Relaxed crystal structures

InCrO4 (Cmcm), relaxed in r2SCAN+U:
{"group": "Cmcm", "cell": {"a": 5.727, "b": 8.25, "c": 6.678}, "sites": [["In", "4a", 0, 0, 0], ["Cr", "4c", 0, 0.3634, 0.25], ["O", "8g", 0.2589, 0.4787, 0.25], ["O", "8f", 0, 0.2596, 0.0391]]}

In2CrO5 (Pnma), relaxed in r2SCAN+U:
{"group": "Pnma", "cell": {"a": 7.231, "b": 3.441, "c": 14.812}, "sites": [["In", "4c", 0.1002, 0.25, 0.0838], ["In", "4c", 0.3297, 0.75, 0.2405], ["Cr", "4c", 0.1073, 0.25, 0.4248], ["O", "4c", 0.2394, 0.25, 0.3227], ["O", "4c", 0.3427, 0.25, 0.494], ["O", "4c", 0.3761, 0.25, 0.1486], ["O", "4c", 0.0636, 0.75, 0.1752], ["O", "4c", 0.0667, 0.75, 0.4543]]}

In2Cr2O7 (C2/m), relaxed in r2SCAN+U:
{"group": "C2/m", "cell": {"a": 6.328, "b": 9.131, "c": 5.067, "beta": 100.2}, "sites": [["In", "4g", 0, 0.3113, 0], ["Cr", "4i", 0.2527, 0, 0.396], ["O", "2c", 0, 0, 0.5], ["O", "4i", 0.4308, 0, 0.7212], ["O", "8j", 0.2319, 0.1656, 0.2078]]}

Cr3O8 (P-3), relaxed in r2SCAN+U:
{"group": "P-3", "cell": {"a": 5.142, "c": 6.668}, "sites": [["Cr", "1a", 0, 0, 0], ["Cr", "2d", "1/3", "2/3", 0.2455], ["O", "2d", "1/3", "2/3", 0.4803], ["O", "6g", 0.2559, 0.3287, 0.1635]]}

Cr3O5 (P-1), relaxed in r2SCAN+U:
{"group": "P-1", "cell": {"a": 7.501, "b": 8.291, "c": 5.818, "alpha": 90.27, "beta": 100.81, "gamma": 106.16}, "sites": [["Cr", "2i", 0.3145, 0.7042, 0.4565], ["Cr", "2i", 0.297, 0.6991, 0.949], ["Cr", "2i", 0.0977, 0.3885, 0.6442], ["Cr", "2i", 0.101, 0.9113, 0.1562], ["Cr", "2i", 0.3004, 0.0663, 0.7039], ["Cr", "2i", 0.2969, 0.3338, 0.1948], ["O", "2i", 0.1038, 0.1473, 0.1287], ["O", "2i", 0.1169, 0.6795, 0.1744], ["O", "2i", 0.277, 0.456, 0.9446], ["O", "2i", 0.2832, 0.9326, 0.9432], ["O", "2i", 0.1041, 0.1518, 0.6626], ["O", "2i", 0.114, 0.6301, 0.6396], ["O", "2i", 0.2848, 0.4557, 0.4391], ["O", "2i", 0.2906, 0.9385, 0.4555], ["O", "2i", 0.5058, 0.2681, 0.2433], ["O", "2i", 0.5086, 0.2403, 0.76]]}

Cr12O17 (C2), relaxed in r2SCAN+U:
{"group": "C2", "cell": {"a": 22.042, "b": 4.96, "c": 5.356, "beta": 97.81}, "sites": [["Cr", "4c", 0.0325, 0.001, 0.2266], ["Cr", "4c", 0.0321, 0.4959, 0.7311], ["Cr", "4c", 0.1992, 0.5006, 0.8946], ["Cr", "4c", 0.134, 0.5004, 0.4399], ["Cr", "4c", 0.1992, 0.0008, 0.3943], ["Cr", "4c", 0.1341, 0.0004, 0.9395], ["O", "2b", 0, 0.1942, 0.5], ["O", "4c", 0.0507, 0.8487, 0.8985], ["O", "4c", 0.0506, 0.6483, 0.3946], ["O", "4c", 0.1665, 0.8064, 0.6668], ["O", "4c", 0.1666, 0.6949, 0.1672], ["O", "4c", 0.2176, 0.3481, 0.5647], ["O", "4c", 0.1157, 0.3475, 0.7704], ["O", "4c", 0.2177, 0.1531, 0.0645], ["O", "4c", 0.1155, 0.1546, 0.2682]]}
